Relaxed structures: Pm-3m BaSnO3(100) on Fd-3m Ge(100)

1 cell of BaSnO3(100) on 1 of Ge(100), with [001] along [011]; the film is strained by −3.0% and −3.0% in the plane and +2.2% along its normal. The learned potential PET-MAD placed the film on the substrate, for up to three pairs of terminations. DFT then relaxed up to 6 Å on each side of the interface, with the rest of the substrate held and the rest of the film rigid, and the same atoms of each slab alone.

The interface (5 Ba, 16 Ge, 2 H, 15 O and 5 Sn atoms), relaxed in r2SCAN+rVV10:
43
Lattice="4.0008 0 0 0 4.0008 0 0 0 57.6" pbc="T T F"
H 1.194 2.016 7.212
H 2.812 2.007 7.217
Ge 0.005 2.009 8.156
Ge 0.003 0.008 9.534
Ge 2.004 0.005 10.943
Ge 2.001 2.005 12.364
Ge 0 2 13.78
Ge 0 0 15.195
Ge 2 0 16.609
Ge 2 2 18.024
Ge 0 2 19.438
Ge 0 0 20.853
Ge 2 0 22.267
Ge 2 2 23.682
Ge 3.998 2 25.106
Ge 0.058 4 26.529
Ge 2.065 3.999 27.983
Ge 1.395 1.999 29.225
O 2.114 1.998 31.073
Sn 0.07 1.997 31.478
O 0.095 3.998 31.779
O 0.076 1.997 33.585
Ba 2.08 3.997 33.598
Sn 0.079 1.997 35.69
O 2.079 1.997 35.659
O 0.08 3.997 35.727
O 0.079 1.996 37.79
Ba 2.079 3.997 37.79
Sn 0.079 1.996 39.897
O 2.079 1.996 39.897
O 0.079 3.997 39.897
O 0.079 1.996 42.003
Ba 2.079 3.997 42.003
Sn 0.079 1.996 44.109
O 2.079 1.996 44.109
O 0.079 3.997 44.109
O 0.079 1.997 46.21
Ba 2.077 3.995 46.19
Sn 0.079 1.995 48.323
O 2.079 1.995 48.306
O 0.079 3.995 48.306
Ba 2.08 3.995 50.32
O 0.076 1.994 50.398

The strained slab of Pm-3m BaSnO3(100) alone (5 Ba, 15 O and 5 Sn atoms), relaxed in r2SCAN+rVV10:
25
Lattice="4.0008 0 0 0 4.0008 0 0 0 32" pbc="T T F"
Sn 0.081 1.993 6.6
O 2.082 1.993 6.551
O 0.082 3.994 6.551
Ba 2.082 3.994 8.608
O 0.081 1.993 8.651
O 2.082 1.994 10.745
O 0.082 3.994 10.745
Sn 0.081 1.994 10.754
O 0.081 1.994 12.848
Ba 2.082 3.994 12.848
Sn 0.081 1.994 14.955
O 2.082 1.994 14.955
O 0.081 3.994 14.955
O 0.081 1.994 17.061
Ba 2.082 3.994 17.061
Sn 0.081 1.994 19.167
O 2.082 1.994 19.167
O 0.081 3.994 19.167
Ba 2.08 3.993 21.248
O 0.081 1.994 21.268
Sn 0.081 1.992 23.381
O 2.081 1.993 23.364
O 0.082 3.993 23.364
Ba 2.082 3.993 25.378
O 0.079 1.992 25.456

The interface (5 Ba, 16 Ge, 2 H, 15 O and 5 Sn atoms), relaxed in r2SCAN+rVV10:
43
Lattice="4.0008 0 0 0 4.0008 0 0 0 56" pbc="T T F"
H 1.194 2.016 6.576
H 2.812 2.007 6.581
Ge 0.005 2.009 7.52
Ge 0.003 0.008 8.898
Ge 2.004 0.005 10.307
Ge 2.001 2.005 11.728
Ge 0 2 13.144
Ge 0 0 14.559
Ge 2 0 15.973
Ge 2 2 17.388
Ge 0 2 18.802
Ge 0 0 20.217
Ge 2 0 21.631
Ge 2 2 23.046
Ge 3.996 1.999 24.469
Ge 0.022 3.999 25.894
Ge 2.028 3.997 27.349
Ge 1.103 1.996 28.527
O 1.716 1.995 30.487
Ba 3.548 3.996 30.515
Sn 1.617 1.995 32.599
O 3.62 1.995 32.604
O 1.606 3.995 32.58
O 1.619 1.995 34.696
Ba 3.618 3.995 34.706
Sn 1.618 1.995 36.798
O 3.618 1.995 36.798
O 1.618 3.995 36.798
O 1.618 1.995 38.904
Ba 3.618 3.995 38.904
Sn 1.618 1.995 41.01
O 3.618 1.995 41.01
O 1.618 3.995 41.01
O 1.618 1.995 43.116
Ba 3.618 3.995 43.116
Sn 1.618 1.993 45.211
O 3.619 1.995 45.218
O 1.62 3.994 45.218
O 1.618 1.993 47.312
Ba 3.617 3.993 47.363
Sn 1.617 1.993 49.372
O 3.618 1.992 49.422
O 1.62 3.993 49.42

The strained slab of Pm-3m BaSnO3(100) alone (5 Ba, 15 O and 5 Sn atoms), relaxed in r2SCAN+rVV10:
25
Lattice="4.0008 0 0 0 4.0008 0 0 0 32" pbc="T T F"
O 1.591 1.992 6.545
Ba 3.592 3.992 6.63
Sn 1.591 1.992 8.616
O 3.592 1.992 8.64
O 1.591 3.992 8.64
O 1.591 1.993 10.733
Ba 3.592 3.993 10.746
Sn 1.592 1.993 12.833
O 3.592 1.993 12.833
O 1.592 3.993 12.833
O 1.592 1.993 14.939
Ba 3.592 3.993 14.939
Sn 1.592 1.993 17.045
O 3.592 1.993 17.045
O 1.592 3.993 17.045
O 1.592 1.993 19.152
Ba 3.592 3.993 19.152
Sn 1.592 1.992 21.246
O 3.592 1.993 21.253
O 1.593 3.992 21.253
O 1.591 1.992 23.347
Ba 3.591 3.991 23.398
Sn 1.591 1.991 25.407
O 3.592 1.99 25.457
O 1.593 3.991 25.455
